Relaxed crystal structures

Al4V2O9 (P-3c1), relaxed in HSE06:
{"group": "P-3c1", "cell": {"a": 4.86, "c": 13.233}, "sites": [["Al", "4d", "1/3", "2/3", 0.0178], ["Al", "4d", "1/3", "2/3", 0.316], ["V", "4c", 0, 0, 0.146], ["O", "6f", 0.3177, 0, 0.25], ["O", "12g", 0.0272, 0.3756, 0.9185]]}

Al2SiO5 (Pnma), relaxed in HSE06:
{"group": "Pbnm", "cell": {"a": 7.498, "b": 7.691, "c": 5.762}, "sites": [["Al", "4a", 0, 0, 0], ["Al", "4c", 0.1426, 0.3457, 0.25], ["Si", "4c", 0.1531, 0.3405, 0.75], ["O", "4c", 0.3594, 0.4099, 0.75], ["O", "4c", 0.3571, 0.4341, 0.25], ["O", "4c", 0.4778, 0.001, 0.75], ["O", "8d", 0.1253, 0.2234, 0.5141]]}

Al2Cr4O9 (P-3c1), relaxed in HSE06:
{"group": "P-3c1", "cell": {"a": 4.895, "c": 13.339}, "sites": [["Cr", "4d", "1/3", "2/3", 0.0136], ["Cr", "4d", "1/3", "2/3", 0.3166], ["Al", "4c", 0, 0, 0.1511], ["O", "6f", 0.2946, 0, 0.25], ["O", "12g", 0.0271, 0.3502, 0.9151]]}

Al4Cr10O21 (R3), relaxed in HSE06:
{"group": "R3", "cell": {"a": 12.954, "c": 13.428}, "sites": [["Al", "3a", 0, 0, 0.099], ["Al", "3a", 0, 0, 0.9004], ["Al", "9b", 0.1879, 0.9533, 0.0633], ["Al", "9b", 0.8127, 0.0474, 0.936], ["Cr", "3a", 0, 0, 0.4025], ["Cr", "3a", 0, 0, 0.5969], ["Cr", "9b", 0.1905, 0.9534, 0.2622], ["Cr", "9b", 0.8096, 0.0466, 0.7372], ["Cr", "9b", 0.4285, 0.1436, 0.0981], ["Cr", "9b", 0.4264, 0.1403, 0.9018], ["Cr", "9b", 0.5733, 0.8593, 0.0976], ["Cr", "9b", 0.5709, 0.8568, 0.9012], ["O", "9b", 0.1295, 0.0431, -0.0002], ["O", "9b", 0.0596, 0.9119, 0.1618], ["O", "9b", 0.1056, 0.1431, 0.8378], ["O", "9b", 0.7083, 0.903, -0.0006], ["O", "9b", 0.233, 0.8682, 0.1627], ["O", "9b", 0.2748, 0.0816, 0.1628], ["O", "9b", 0.3226, 0.3174, 0.8368], ["O", "9b", 0.2781, 0.1027, 0.8362], ["O", "9b", 0.3787, 0.2276, 0.9989], ["O", "9b", 0.3352, 0.0091, 0.0009], ["O", "9b", 0.5281, 0.9456, -0.0005], ["O", "9b", 0.4845, 0.7271, -0.0003], ["O", "9b", 0.5587, 0.1861, -0.0004], ["O", "9b", 0.8675, 0.9556, 0.4998]]}

AlVO(PO4) (C2/c), relaxed in HSE06:
{"group": "C2/c", "cell": {"a": 7.478, "b": 7.525, "c": 6.952, "beta": 121.92}, "sites": [["Al", "4b", 0, 0.5, 0], ["V", "4c", 0.25, 0.25, 0], ["P", "4e", 0, 0.1313, 0.25], ["O", "4e", 0, 0.5885, 0.25], ["O", "8f", 0.1934, 0.0095, 0.3608], ["O", "8f", 0.0206, 0.2531, 0.0856]]}

Al2Cr2V2O9 (P-3c1), relaxed in HSE06:
{"group": "P-3c1", "cell": {"a": 4.926, "c": 13.409}, "sites": [["Cr", "4d", "1/3", "2/3", 0.0137], ["V", "4d", "1/3", "2/3", 0.3128], ["Al", "4c", 0, 0, 0.1495], ["O", "6f", 0.2904, 0, 0.25], ["O", "12g", 0.026, 0.3504, 0.9154]]}

Al2Cr4O9 (P321), relaxed in HSE06:
{"group": "P321", "cell": {"a": 4.873, "c": 13.465}, "sites": [["Al", "2c", 0, 0, 0.0978], ["Al", "2d", "1/3", "2/3", 0.0604], ["Cr", "2c", 0, 0, 0.4013], ["Cr", "2d", "1/3", "2/3", 0.2577], ["Cr", "2d", "1/3", "2/3", 0.572], ["Cr", "2d", "1/3", "2/3", 0.7697], ["O", "3e", 0.3057, 0, 0], ["O", "6g", 0.0331, 0.6765, 0.1588], ["O", "6g", 0.973, 0.3332, 0.3293], ["O", "3f", 0.6928, 0, 0.5]]}

AlCrO3 (P63/mmc), relaxed in HSE06:
{"group": "P6_3/mmc", "cell": {"a": 3.075, "c": 11.544}, "sites": [["Cr", "2a", 0, 0, 0], ["Al", "2c", "1/3", "2/3", 0.25], ["O", "2b", 0, 0, 0.25], ["O", "4f", "1/3", "2/3", 0.0837]]}
